Relaxed structures from a DFT study of atomic N adsorbed on Si-terminated tetragonal WSi2(112)

They can include metastable forms and reference structures, such as a clean host or a free molecule. Learned potentials proposed many of the starting structures, and made any amorphous part.

A slab (NSi60W24), relaxed in rev-vdW-DF2 with the first 48 atoms held:
85
Lattice="12.8777 0 0 -3.2607 9.6582 0 0 0 22.5" pbc="T T F"
Si 3.079 3.092 6
Si 9.518 3.092 6
Si -0.154 6.311 6
Si 6.285 6.311 6
Si 3.051 9.531 6
Si 9.49 9.531 6
Si 5.51 2.3 6.67
Si 11.949 2.3 6.67
Si 2.276 5.519 6.67
Si 8.715 5.519 6.67
Si -0.957 8.739 6.67
Si 5.482 8.739 6.67
W 1.479 1.485 7.322
W 7.918 1.485 7.322
W 4.685 4.705 7.322
W 11.124 4.705 7.322
W 1.451 7.924 7.322
W 7.89 7.924 7.322
Si 3.887 0.671 7.973
Si 10.326 0.671 7.973
Si 0.654 3.89 7.973
Si 7.093 3.89 7.973
Si 3.86 7.109 7.973
Si 10.299 7.109 7.973
Si 3.085 3.098 8.643
Si 9.524 3.098 8.643
Si -0.148 6.317 8.643
Si 6.29 6.317 8.643
Si 3.057 9.537 8.643
Si 9.496 9.537 8.643
W 5.493 2.283 9.294
W 11.932 2.283 9.294
W 2.26 5.503 9.294
W 8.699 5.503 9.294
W -0.973 8.722 9.294
W 5.465 8.722 9.294
Si 1.462 1.468 9.946
Si 7.901 1.468 9.946
Si 4.668 4.688 9.946
Si 11.107 4.688 9.946
Si 1.435 7.907 9.946
Si 7.874 7.907 9.946
Si 3.893 0.676 10.616
Si 10.332 0.676 10.616
Si 0.66 3.896 10.616
Si 7.099 3.896 10.616
Si 3.866 7.115 10.616
Si 10.304 7.115 10.616
W 3.083 3.096 11.297
W 9.51 3.086 11.27
W -0.158 6.308 11.273
W 6.277 6.308 11.279
W 3.049 9.527 11.286
W 9.492 9.532 11.273
Si 5.507 2.296 11.898
Si 11.949 2.292 11.883
Si 2.267 5.521 11.89
Si 8.708 5.519 11.88
Si -0.966 8.735 11.88
Si 5.481 8.732 11.884
Si 7.929 1.467 12.677
Si 4.688 4.729 12.725
Si 1.425 7.931 12.718
Si 1.439 1.464 12.776
Si 11.082 4.679 12.755
Si 7.872 7.906 12.774
W 3.915 0.704 13.194
W 10.351 0.706 13.181
W 0.665 3.925 13.187
W 7.121 3.916 13.182
W 10.334 7.132 13.177
W 3.875 7.16 13.182
Si 9.472 3.074 13.887
Si 2.988 3.24 13.902
Si -0.18 6.312 13.88
Si 6.278 6.306 13.894
Si 3.046 9.548 13.915
Si 9.471 9.533 13.889
Si 11.881 2.454 14.406
Si 8.763 5.56 14.388
Si 2.174 5.743 14.418
Si -0.932 8.759 14.395
Si 5.533 8.779 14.398
Si 5.725 2.251 14.485
N 4.003 2.161 14.793

A slab (NSi60W24), relaxed in rev-vdW-DF2 with the first 48 atoms held:
85
Lattice="12.8777 0 0 -3.2607 9.6582 0 0 0 22.5" pbc="T T F"
Si 3.079 3.092 6
Si 9.518 3.092 6
Si -0.154 6.311 6
Si 6.285 6.311 6
Si 3.051 9.531 6
Si 9.49 9.531 6
Si 5.51 2.3 6.67
Si 11.949 2.3 6.67
Si 2.276 5.519 6.67
Si 8.715 5.519 6.67
Si -0.957 8.739 6.67
Si 5.482 8.739 6.67
W 1.479 1.485 7.322
W 7.918 1.485 7.322
W 4.685 4.705 7.322
W 11.124 4.705 7.322
W 1.451 7.924 7.322
W 7.89 7.924 7.322
Si 3.887 0.671 7.973
Si 10.326 0.671 7.973
Si 0.654 3.89 7.973
Si 7.093 3.89 7.973
Si 3.86 7.109 7.973
Si 10.299 7.109 7.973
Si 3.085 3.098 8.643
Si 9.524 3.098 8.643
Si -0.148 6.317 8.643
Si 6.29 6.317 8.643
Si 3.057 9.537 8.643
Si 9.496 9.537 8.643
W 5.493 2.283 9.294
W 11.932 2.283 9.294
W 2.26 5.503 9.294
W 8.699 5.503 9.294
W -0.973 8.722 9.294
W 5.465 8.722 9.294
Si 1.462 1.468 9.946
Si 7.901 1.468 9.946
Si 4.668 4.688 9.946
Si 11.107 4.688 9.946
Si 1.435 7.907 9.946
Si 7.874 7.907 9.946
Si 3.893 0.676 10.616
Si 10.332 0.676 10.616
Si 0.66 3.896 10.616
Si 7.099 3.896 10.616
Si 3.866 7.115 10.616
Si 10.304 7.115 10.616
W 3.081 3.094 11.257
W 9.522 3.089 11.284
W -0.165 6.307 11.279
W 6.278 6.303 11.262
W 3.044 9.526 11.266
W 9.479 9.522 11.275
Si 5.524 2.298 11.88
Si 11.922 2.295 11.901
Si 2.284 5.519 11.878
Si 8.712 5.51 11.879
Si -0.956 8.705 11.9
Si 5.452 8.76 11.872
Si 1.532 1.536 12.499
Si 7.844 7.852 12.578
Si 7.882 1.451 12.818
Si 4.65 4.691 12.801
Si 11.132 4.654 12.756
Si 1.399 7.917 12.821
W 3.903 0.721 13.179
W 10.383 0.694 13.223
W 0.701 3.907 13.181
W 7.125 3.917 13.175
W 3.886 7.139 13.167
W 10.317 7.176 13.225
Si 9.515 2.996 13.925
Si 3.05 3.104 13.887
Si 6.294 6.244 13.894
Si -0.231 6.295 13.925
Si 3.035 9.512 13.885
Si 9.085 9.127 14.184
Si 5.737 8.576 14.343
Si -0.349 2.003 14.414
Si 5.466 2.443 14.37
Si 9.052 5.324 14.356
Si 2.154 5.761 14.357
Si -1.273 9.33 14.401
N 0.544 0.557 15.064
